Relaxed structures from a DFT study of these cases:
- Sb in place of one Al atom in the top plane of the Al/Co-terminated CoAl(110) surface
- Sb in place of one Al atom 2.1 Å below the Al/Co-terminated CoAl(110) surface
- Sb in place of one Al atom 4.1 Å below the Al/Co-terminated CoAl(110) surface

They can include metastable forms, forms that only their symmetry keeps from distorting, and reference structures, such as a clean host or a free molecule. Many lattices were held, and may come from another functional. Learned potentials proposed many of the starting structures, and made any amorphous part.

A slab (35 Al, 36 Co and 1 Sb atoms), relaxed in rev-vdW-DF2 with the first 24 atoms held:
72
Lattice="8.509 0 0 -2.8363 8.0223 0 0 0 23.5" pbc="T T F"
Al 0 0 5.5
Co 6.145 0.669 5.5
Al 3.782 1.337 5.5
Co 1.418 2.006 5.5
Al -0.945 2.674 5.5
Co 5.2 3.343 5.5
Al 2.836 4.011 5.5
Co 0.473 4.68 5.5
Al -1.891 5.348 5.5
Co 4.255 6.017 5.5
Al 1.891 6.685 5.5
Co -0.473 7.354 5.5
Co 4.255 0 7.506
Al 1.891 0.669 7.506
Co -0.473 1.337 7.506
Al 5.673 2.006 7.506
Co 3.309 2.674 7.506
Al 0.945 3.343 7.506
Co -1.418 4.011 7.506
Al 4.727 4.68 7.506
Co 2.364 5.348 7.506
Al 0 6.017 7.506
Co -2.364 6.685 7.506
Al 3.782 7.354 7.506
Co 6.146 0.669 9.513
Al 3.782 1.337 9.504
Co 1.418 2.006 9.512
Al -0.945 2.674 9.504
Co 5.199 3.342 9.513
Al 2.836 4.012 9.505
Co 0.472 4.68 9.512
Al -1.892 5.349 9.505
Co 4.254 6.017 9.517
Al 1.892 6.684 9.505
Co -0.472 7.353 9.512
Al -2.836 8.021 9.505
Al 1.888 0.666 11.522
Co -0.47 1.338 11.507
Al 5.672 2.005 11.525
Co 3.306 2.673 11.507
Al 0.948 3.345 11.522
Co -1.416 4.012 11.504
Al 4.731 4.669 11.528
Co 2.365 5.349 11.511
Al 0 6.017 11.524
Co 6.144 6.684 11.511
Al 3.778 7.364 11.528
Co 1.416 8.021 11.504
Al 8.502 0.002 13.527
Co 6.137 0.687 13.525
Al 3.77 1.331 13.509
Co 1.418 2.006 13.511
Al -0.934 2.68 13.508
Co 5.208 3.323 13.525
Al 2.843 4.009 13.527
Co 0.475 4.682 13.511
Al 6.618 5.341 13.527
Co 4.254 6.017 13.486
Al 1.891 6.691 13.527
Co -0.476 7.351 13.511
Co 4.232 0.01 15.442
Co -0.474 1.358 15.439
Co 3.309 2.653 15.439
Co -1.398 4 15.442
Co 2.362 5.351 15.442
Co 6.146 6.681 15.442
Al 1.866 0.665 15.64
Al 0.969 3.345 15.639
Al 4.713 4.719 15.606
Al 3.795 7.314 15.607
Al -0.001 6.016 15.654
Sb 5.671 2.005 16.077

A slab (35 Al, 36 Co and 1 Sb atoms), relaxed in rev-vdW-DF2 with the first 24 atoms held:
72
Lattice="8.509 0 0 -2.8363 8.0223 0 0 0 23.5" pbc="T T F"
Al 0 0 5.5
Co 6.145 0.669 5.5
Al 3.782 1.337 5.5
Co 1.418 2.006 5.5
Al -0.945 2.674 5.5
Co 5.2 3.343 5.5
Al 2.836 4.011 5.5
Co 0.473 4.68 5.5
Al -1.891 5.348 5.5
Co 4.255 6.017 5.5
Al 1.891 6.685 5.5
Co -0.473 7.354 5.5
Co 4.255 0 7.506
Al 1.891 0.669 7.506
Co -0.473 1.337 7.506
Al 5.673 2.006 7.506
Co 3.309 2.674 7.506
Al 0.945 3.343 7.506
Co -1.418 4.011 7.506
Al 4.727 4.68 7.506
Co 2.364 5.348 7.506
Al 0 6.017 7.506
Co -2.364 6.685 7.506
Al 3.782 7.354 7.506
Al 0 0 9.508
Co 6.146 0.668 9.515
Al 3.784 1.334 9.502
Co 1.421 2.003 9.514
Al 7.561 2.672 9.504
Co 5.2 3.339 9.514
Al 2.836 4.011 9.503
Co 0.473 4.683 9.514
Al -1.888 5.35 9.505
Co 4.252 6.019 9.514
Al 1.889 6.689 9.502
Co -0.473 7.354 9.516
Co 4.255 0 11.516
Al 1.892 0.662 11.53
Co -0.472 1.332 11.518
Al 5.68 2 11.53
Co 3.313 2.664 11.51
Al 0.909 3.329 11.495
Co -1.418 4.011 11.52
Al 4.764 4.693 11.495
Co 2.359 5.358 11.51
Al -0.007 6.023 11.53
Co -2.364 6.69 11.518
Al 3.781 7.361 11.529
Al 0 0 13.548
Co 6.157 0.673 13.524
Co 1.408 1.976 13.519
Co 5.23 3.326 13.518
Co 0.443 4.696 13.519
Co 4.264 6.046 13.519
Co -0.485 7.349 13.524
Al 3.802 1.282 13.567
Al -0.933 2.672 13.552
Sb 2.836 4.011 13.607
Al 6.605 5.35 13.552
Al 1.871 6.741 13.567
Co 4.254 0 15.506
Co -0.465 1.341 15.466
Co 3.328 2.62 15.537
Co -1.418 4.011 15.466
Co 2.344 5.402 15.537
Co 6.138 6.682 15.466
Al 1.878 0.652 15.702
Al 5.694 2.003 15.701
Al -0.022 6.019 15.701
Al 3.794 7.37 15.701
Al 0.91 3.333 15.823
Al 4.763 4.689 15.823

A slab (35 Al, 36 Co and 1 Sb atoms), relaxed in rev-vdW-DF2 with the first 24 atoms held:
72
Lattice="8.509 0 0 -2.8363 8.0223 0 0 0 23.5" pbc="T T F"
Al 0 0 5.5
Co 6.145 0.669 5.5
Al 3.782 1.337 5.5
Co 1.418 2.006 5.5
Al -0.945 2.674 5.5
Co 5.2 3.343 5.5
Al 2.836 4.011 5.5
Co 0.473 4.68 5.5
Al -1.891 5.348 5.5
Co 4.255 6.017 5.5
Al 1.891 6.685 5.5
Co -0.473 7.354 5.5
Co 4.255 0 7.506
Al 1.891 0.669 7.506
Co -0.473 1.337 7.506
Al 5.673 2.006 7.506
Co 3.309 2.674 7.506
Al 0.945 3.343 7.506
Co -1.418 4.011 7.506
Al 4.727 4.68 7.506
Co 2.364 5.348 7.506
Al 0 6.017 7.506
Co -2.364 6.685 7.506
Al 3.782 7.354 7.506
Al 8.502 0.005 9.513
Co 6.146 0.674 9.526
Al 3.783 1.344 9.512
Co 1.419 2.006 9.519
Al 7.563 2.668 9.512
Co 5.2 3.337 9.526
Al 2.844 4.007 9.513
Co 0.479 4.666 9.511
Al 6.578 5.333 9.474
Co 4.255 6.017 9.53
Al 1.931 6.701 9.474
Co -0.478 7.368 9.511
Co 4.267 0.027 11.537
Co 8.027 1.335 11.535
Co 3.32 2.677 11.535
Co 7.08 3.985 11.537
Co 2.393 5.338 11.537
Co 6.117 6.697 11.536
Al 1.87 0.726 11.558
Al 5.673 2.006 11.55
Al 0.968 3.286 11.558
Al 4.735 4.674 11.552
Sb 0.001 6.017 11.564
Al 3.776 7.36 11.552
Co 6.145 0.676 13.541
Co 5.203 3.337 13.541
Co 4.256 6.017 13.538
Al 8.499 0.006 13.578
Al 3.785 1.346 13.579
Co 1.42 2.006 13.565
Al 7.563 2.666 13.579
Al 2.849 4.007 13.578
Co 0.483 4.658 13.581
Al 6.575 5.332 13.629
Al 1.937 6.703 13.629
Co -0.48 7.376 13.581
Co 4.248 0.013 15.504
Co 8.036 1.335 15.496
Co 3.315 2.677 15.496
Co -1.406 4.001 15.504
Co 2.368 5.333 15.503
Co -2.363 6.701 15.503
Al 1.889 0.682 15.736
Al 5.675 2.007 15.702
Al 0.952 3.332 15.736
Al 4.734 4.681 15.711
Al 0.003 6.018 15.731
Al 3.781 7.354 15.71
